Relaxed structures: Fddd RuAl2(101) on Pnma TlAgTe(100)

1 cell of RuAl2(101) on 1 of TlAgTe(100), with [10-1] along [010]; the film is strained by −1.7% and −2.0% in the plane and +0.9% along its normal. The learned potential PET-MAD placed the film on the substrate, for up to three pairs of terminations. DFT then relaxed up to 6 Å on each side of the interface, with the rest of the substrate held and the rest of the film rigid, and the same atoms of each slab alone.

The interface (12 Ag, 44 Al, 22 Ru, 12 Te and 12 Tl atoms), relaxed in r2SCAN+rVV10:
102
Lattice="4.8758 0 0 0 7.8303 0 0 0 64" pbc="T T F"
Tl 1.226 1.157 7.747
Te 3.662 3.034 9.032
Ag 1.226 4.355 9.43
Te 1.216 6.974 10.308
Ag 3.654 0.621 10.465
Tl 1.224 2.476 11.943
Tl 3.657 5.265 11.985
Ag 1.219 7.191 13.349
Te 3.657 0.816 13.537
Te 1.219 4.731 14.672
Ag 3.657 3.276 14.861
Tl 1.219 1.366 16.177
Tl 3.657 6.464 16.395
Ag 1.219 4.554 17.711
Te 3.657 3.099 17.9
Te 1.219 7.014 19.035
Ag 3.657 0.639 19.223
Tl 1.219 2.549 20.54
Tl 3.657 5.281 20.757
Ag 1.219 7.191 22.074
Te 3.657 0.816 22.262
Te 1.219 4.731 23.397
Ag 3.657 3.276 23.585
Tl 1.219 1.366 24.902
Tl 3.657 6.464 25.119
Ag 1.219 4.554 26.436
Te 3.657 3.099 26.625
Te 1.219 7.014 27.759
Ag 3.657 0.639 27.948
Tl 1.263 2.732 29.317
Tl 3.685 5.285 29.43
Te 3.742 1.102 30.803
Ag 1.348 7.189 30.776
Te 1.16 4.658 32.289
Tl 3.622 6.681 32.847
Ag 3.256 2.801 33.047
Al 4.253 4.276 35.093
Al 4.141 1.465 35.152
Al 1.702 2.524 35.209
Al 1.747 7.571 35.175
Ru 1.759 4.995 35.306
Ru 4.188 6.868 35.411
Al 0.381 0.384 37.309
Ru 2.806 1.068 37.321
Ru 0.365 2.976 37.314
Al 2.828 3.678 37.264
Al 0.334 5.521 37.325
Al 2.759 6.331 37.351
Al 1.424 1.625 39.404
Al 3.859 2.417 39.394
Al 1.444 4.298 39.396
Ru 3.874 4.958 39.412
Ru 1.437 6.908 39.423
Al 3.877 7.567 39.409
Al 2.514 0.403 41.498
Ru 0.075 1.043 41.499
Ru 2.512 2.991 41.496
Al 0.074 3.631 41.496
Al 2.513 5.547 41.497
Al 0.074 6.317 41.497
Al 3.6 1.632 43.587
Al 1.162 2.402 43.588
Al 3.601 4.319 43.588
Ru 1.162 4.958 43.59
Ru 3.6 6.906 43.586
Al 1.161 7.546 43.587
Al 4.688 0.403 45.679
Ru 2.249 1.043 45.681
Ru 4.687 2.991 45.677
Al 2.248 3.631 45.678
Al 4.687 5.547 45.678
Al 2.249 6.317 45.679
Al 0.899 1.632 47.769
Al 3.336 2.402 47.769
Al 0.9 4.319 47.77
Ru 3.336 4.958 47.771
Ru 0.898 6.906 47.768
Al 3.336 7.546 47.768
Al 1.987 0.403 49.86
Ru 4.423 1.043 49.862
Ru 1.986 2.991 49.858
Al 4.423 3.631 49.859
Al 1.986 5.547 49.859
Al 4.423 6.317 49.86
Ru 0.627 4.962 51.911
Ru 3.064 6.899 51.91
Al 3.103 1.629 51.96
Al 0.665 2.404 51.957
Al 3.058 4.298 51.961
Al 0.619 7.565 51.962
Ru 1.697 1.062 53.983
Ru 4.134 2.964 53.977
Al 4.206 5.507 54.019
Al 1.768 6.351 54.021
Al 4.103 0.355 54.088
Al 1.664 3.674 54.086
Ru 2.763 5.006 55.949
Ru 0.32 6.849 55.946
Al 0.383 1.465 56.181
Al 2.822 2.562 56.175
Al 0.307 4.304 56.314
Al 2.74 7.558 56.313

The slab of Pnma TlAgTe(100) alone (12 Ag, 12 Te and 12 Tl atoms), relaxed in r2SCAN+rVV10:
36
Lattice="4.8758 0 0 0 7.8303 0 0 0 40.32" pbc="T T F"
Tl 1.226 1.157 7.258
Te 3.662 3.034 8.543
Ag 1.226 4.355 8.941
Te 1.216 6.974 9.82
Ag 3.654 0.621 9.976
Tl 1.224 2.476 11.454
Tl 3.657 5.265 11.497
Ag 1.219 7.191 12.861
Te 3.657 0.816 13.049
Te 1.219 4.731 14.184
Ag 3.657 3.276 14.372
Tl 1.219 1.366 15.689
Tl 3.657 6.464 15.906
Ag 1.219 4.554 17.223
Te 3.657 3.099 17.411
Te 1.219 7.014 18.546
Ag 3.657 0.639 18.735
Tl 1.219 2.549 20.051
Tl 3.657 5.281 20.269
Ag 1.219 7.191 21.585
Te 3.657 0.816 21.774
Te 1.219 4.731 22.909
Ag 3.657 3.276 23.097
Tl 1.219 1.366 24.414
Tl 3.657 6.464 24.631
Ag 1.219 4.554 25.948
Te 3.657 3.099 26.136
Te 1.219 7.014 27.271
Ag 3.657 0.639 27.459
Tl 1.221 2.551 28.828
Tl 3.659 5.346 28.865
Ag 1.214 7.207 30.349
Te 3.652 0.852 30.502
Ag 3.657 3.471 31.382
Te 1.218 4.787 31.773
Tl 3.661 6.671 33.062

The strained slab of Fddd RuAl2(101) alone (44 Al and 22 Ru atoms), relaxed in r2SCAN+rVV10:
66
Lattice="4.8758 0 0 0 7.8303 0 0 0 34.56" pbc="T T F"
Al 4.284 4.303 6.632
Al 1.846 7.532 6.632
Al 4.176 1.451 6.811
Al 1.738 2.554 6.81
Ru 1.831 5.014 6.98
Ru 4.269 6.821 6.981
Al 0.45 0.334 8.869
Ru 2.854 1.054 8.942
Ru 0.415 2.951 8.942
Al 2.888 3.671 8.869
Al 0.362 5.489 8.937
Al 2.8 6.346 8.937
Al 1.445 1.601 11
Al 3.882 2.403 10.998
Al 1.48 4.275 11.001
Ru 3.908 4.945 11.021
Ru 1.471 6.89 11.021
Al 3.919 7.559 11.001
Al 2.546 0.388 13.1
Ru 0.107 1.028 13.101
Ru 2.545 2.976 13.097
Al 0.106 3.616 13.098
Al 2.545 5.532 13.099
Al 0.107 6.302 13.099
Al 3.632 1.617 15.189
Al 1.194 2.387 15.19
Al 3.633 4.303 15.19
Ru 1.194 4.943 15.192
Ru 3.632 6.891 15.188
Al 1.193 7.531 15.189
Al 4.72 0.388 17.281
Ru 2.281 1.028 17.282
Ru 4.719 2.976 17.279
Al 2.28 3.616 17.28
Al 4.719 5.532 17.28
Al 2.281 6.302 17.281
Al 0.931 1.617 19.371
Al 3.368 2.387 19.371
Al 0.932 4.303 19.372
Ru 3.368 4.943 19.373
Ru 0.93 6.891 19.369
Al 3.368 7.531 19.37
Al 2.019 0.388 21.462
Ru 4.456 1.028 21.464
Ru 2.018 2.976 21.46
Al 4.455 3.616 21.461
Al 2.018 5.532 21.461
Al 4.456 6.302 21.462
Ru 0.659 4.946 23.513
Ru 3.096 6.883 23.512
Al 3.135 1.614 23.561
Al 0.697 2.389 23.559
Al 3.09 4.282 23.563
Al 0.651 7.55 23.563
Ru 1.729 1.047 25.585
Ru 4.166 2.949 25.579
Al 4.238 5.492 25.621
Al 1.8 6.336 25.622
Al 4.135 0.34 25.69
Al 1.697 3.659 25.687
Ru 0.352 6.834 27.547
Ru 2.795 4.99 27.55
Al 0.415 1.45 27.783
Al 2.854 2.547 27.777
Al 0.339 4.289 27.916
Al 2.772 7.543 27.915

The interface (12 Ag, 44 Al, 22 Ru, 12 Te and 12 Tl atoms), relaxed in r2SCAN+rVV10:
102
Lattice="4.8758 0 0 0 7.8303 0 0 0 61.44" pbc="T T F"
Tl 3.656 6.423 6.544
Te 3.659 3.125 7.524
Ag 1.222 4.344 8.025
Te 1.221 7.063 8.819
Ag 3.66 0.798 9.071
Tl 1.227 2.49 10.416
Tl 3.659 5.238 10.551
Ag 1.219 7.191 11.878
Te 3.657 0.816 12.066
Te 1.219 4.731 13.201
Ag 3.657 3.276 13.39
Tl 1.219 1.366 14.706
Tl 3.657 6.464 14.924
Ag 1.219 4.554 16.24
Te 3.657 3.099 16.429
Te 1.219 7.014 17.564
Ag 3.657 0.639 17.752
Tl 1.219 2.549 19.069
Tl 3.657 5.281 19.286
Ag 1.219 7.191 20.603
Te 3.657 0.816 20.791
Te 1.219 4.731 21.926
Ag 3.657 3.276 22.114
Tl 1.219 1.366 23.431
Tl 3.657 6.464 23.648
Ag 1.219 4.554 24.965
Te 3.657 3.099 25.153
Te 1.219 7.014 26.288
Ag 3.657 0.639 26.477
Tl 1.275 2.62 27.807
Tl 3.753 5.074 28.331
Ag 1.258 6.861 29.045
Te 3.683 1.036 29.427
Te 1.494 4.812 30.96
Tl 1.302 0.614 31.403
Ag 4.07 3.094 31.578
Al 0.969 5.937 33.61
Al 3.464 1.36 33.705
Al 3.303 4.161 33.818
Al 0.838 3.049 33.902
Ru 0.993 0.612 34.023
Ru 3.408 6.619 34.024
Al 2.063 1.908 35.922
Ru 1.987 4.523 35.897
Al 4.47 5.231 35.87
Al 4.376 0.078 35.974
Ru 4.461 2.614 36.002
Al 1.936 7.065 35.965
Al 0.644 1.295 38.033
Al 3.046 3.177 38.035
Al 0.603 3.97 38.017
Al 3.072 5.846 38.023
Ru 0.625 6.504 38.038
Ru 3.069 0.625 38.059
Al 1.704 0.039 40.127
Al 4.143 1.956 40.127
Ru 1.704 2.595 40.129
Ru 4.142 4.544 40.125
Al 1.703 5.183 40.126
Al 4.142 7.1 40.126
Ru 0.353 0.628 42.216
Al 2.791 1.268 42.217
Al 0.354 3.184 42.217
Al 2.791 3.954 42.218
Al 0.355 5.871 42.218
Ru 2.791 6.51 42.22
Al 3.878 0.039 44.308
Al 1.442 1.956 44.309
Ru 3.879 2.595 44.31
Ru 1.44 4.544 44.307
Al 3.878 5.183 44.307
Al 1.441 7.1 44.308
Ru 2.528 0.628 46.397
Al 0.089 1.268 46.398
Al 2.528 3.184 46.398
Al 0.09 3.954 46.399
Al 2.529 5.871 46.399
Ru 0.09 6.51 46.401
Al 1.177 0.039 48.49
Al 3.616 1.956 48.49
Ru 1.177 2.595 48.492
Ru 3.615 4.544 48.488
Al 1.177 5.183 48.489
Al 3.615 7.1 48.489
Ru 4.694 0.621 50.54
Ru 2.256 6.514 50.541
Al 2.249 1.287 50.591
Al 4.733 3.182 50.589
Al 2.295 3.957 50.587
Al 4.688 5.85 50.59
Ru 3.326 2.614 52.613
Ru 0.888 4.517 52.607
Al 0.96 7.06 52.649
Al 3.398 0.073 52.65
Al 0.857 1.908 52.718
Al 3.294 5.227 52.715
Ru 1.95 0.571 54.575
Ru 4.393 6.558 54.578
Al 2.013 3.018 54.811
Al 4.451 4.115 54.805
Al 4.369 1.28 54.943
Al 1.937 5.857 54.944

The slab of Pnma TlAgTe(100) alone (12 Ag, 12 Te and 12 Tl atoms), relaxed in r2SCAN+rVV10:
36
Lattice="4.8758 0 0 0 7.8303 0 0 0 38.4" pbc="T T F"
Tl 3.656 6.423 6.567
Te 3.659 3.125 7.547
Ag 1.222 4.344 8.048
Te 1.221 7.063 8.843
Ag 3.66 0.798 9.095
Tl 1.227 2.49 10.439
Tl 3.659 5.238 10.575
Ag 1.219 7.191 11.901
Te 3.657 0.816 12.09
Te 1.219 4.731 13.225
Ag 3.657 3.276 13.413
Tl 1.219 1.366 14.729
Tl 3.657 6.464 14.947
Ag 1.219 4.554 16.264
Te 3.657 3.099 16.452
Te 1.219 7.014 17.587
Ag 3.657 0.639 17.775
Tl 1.219 2.549 19.092
Tl 3.657 5.281 19.309
Ag 1.219 7.191 20.626
Te 3.657 0.816 20.814
Te 1.219 4.731 21.949
Ag 3.657 3.276 22.138
Tl 1.219 1.366 23.454
Tl 3.657 6.464 23.672
Ag 1.219 4.554 24.988
Te 3.657 3.099 25.177
Te 1.219 7.014 26.312
Ag 3.657 0.639 26.5
Tl 1.217 2.558 27.835
Tl 3.657 5.295 27.978
Ag 1.219 6.987 29.31
Te 3.655 0.693 29.55
Ag 3.647 3.388 30.368
Te 1.21 4.641 30.825
Tl 1.215 1.439 31.732
